Relaxed surfaces of TaNi2Cu3O6 (C2/m)

Miller indices refer to the conventional cell with roughly a = 5.3 Å, b = 9.2 Å, c = 6.0 Å, beta = 107.1°. A slab's termination, or an adsorbate's site, needn't be the most stable one. Unless it was free, the lattice is the bulk crystal's, which may come from another functional.

A (010) slab with CO added as an adsorbate (CCu12Ni8O25Ta4, net moment 2 μB), relaxed in r2SCAN+U with the first 16 atoms held:
50
Lattice="5.2693 0 0 -1.7562 11.5734 0 0 0 22.5643" pbc="T T F"
O 0.979 1.062 6.341
O 0.764 4.727 6.34
O 2.739 6.849 6.34
O 2.517 10.514 6.337
Ni 2.626 0.003 6.413
Ni 4.386 5.789 6.414
Cu 0.874 2.894 6.464
Cu 2.628 8.681 6.461
Ta 1.751 5.788 7.657
Ta 3.503 11.571 7.657
O 3.586 1.084 7.766
O 3.43 4.708 7.77
O 0.075 6.87 7.768
O -0.085 10.494 7.769
Cu 3.503 2.896 7.888
Cu -0.004 8.683 7.891
O 0.808 1.054 9.198
O 0.932 4.741 9.21
O 2.568 6.846 9.206
O 2.686 10.527 9.213
Ni 2.629 0.011 9.309
Cu 0.873 2.897 9.267
Ni 4.382 5.789 9.314
Cu 2.628 8.688 9.27
Ni 1.742 5.811 10.747
Ni 5.244 0.025 10.762
O 3.46 1.054 10.847
Cu 3.507 2.901 10.789
O -0.073 6.844 10.847
Cu 0.001 8.678 10.77
O 0.06 10.511 10.833
O 3.556 4.751 10.859
Cu 0.866 2.96 12.109
O 1 1.175 12.176
Cu 2.602 8.757 12.237
O 0.783 4.758 12.289
O 2.701 6.927 12.316
O 2.557 10.583 12.348
Ta 2.508 0.04 12.369
Ta 4.353 5.816 12.405
Cu 3.506 2.842 13.582
Ni 1.748 5.801 13.65
Cu -0.097 8.673 13.575
O -0.288 10.492 13.632
O 3.389 4.692 13.684
O 0.089 6.847 13.741
O 3.542 0.992 13.763
Ni 3.332 11.454 13.85
C 0.365 0.531 15.417
O 0.718 0.943 16.411

A (010) slab with H2O added as an adsorbate (Cu12H2Ni8O25Ta4), relaxed in r2SCAN+U with the first 16 atoms held:
51
Lattice="5.2693 0 0 -1.7562 11.5734 0 0 0 22.5643" pbc="T T F"
O 0.979 1.062 6.341
O 0.764 4.727 6.34
O 2.739 6.849 6.34
O 2.517 10.514 6.337
Ni 2.626 0.003 6.413
Ni 4.386 5.789 6.414
Cu 0.874 2.894 6.464
Cu 2.628 8.681 6.461
Ta 1.751 5.788 7.657
Ta 3.503 11.571 7.657
O 3.586 1.084 7.766
O 3.43 4.708 7.77
O 0.075 6.87 7.768
O -0.085 10.494 7.769
Cu 3.503 2.896 7.888
Cu -0.004 8.683 7.891
O 0.813 1.052 9.207
O 0.931 4.738 9.21
O 2.568 6.841 9.204
O 2.687 10.523 9.208
Cu 0.873 2.896 9.269
Ni 4.388 5.798 9.311
Cu 2.629 8.681 9.273
Ni 0.87 11.57 9.311
Ni 5.266 0 10.744
O 3.452 1.046 10.847
Cu 3.504 2.885 10.772
O 3.56 4.725 10.825
Ni 1.745 5.799 10.758
Cu -0.013 8.673 10.793
O -0.065 6.834 10.863
O 0.052 10.516 10.856
Cu 0.89 2.922 12.208
Cu 2.647 8.673 12.16
O 0.957 1.099 12.287
O 0.821 4.743 12.35
O 2.704 6.858 12.277
O 2.548 10.487 12.291
Ta 2.627 0.007 12.39
Ta 4.366 5.721 12.383
Ni 0 0.005 13.635
Cu 3.503 2.865 13.578
Cu -0.07 8.692 13.605
O 3.619 1.04 13.729
O 3.395 4.686 13.689
O -0.111 10.521 13.72
Ni 1.746 5.887 13.751
O -0.042 6.864 13.772
H 3.665 6.875 14.996
H 2.494 7.855 15.229
O 2.721 6.918 15.267
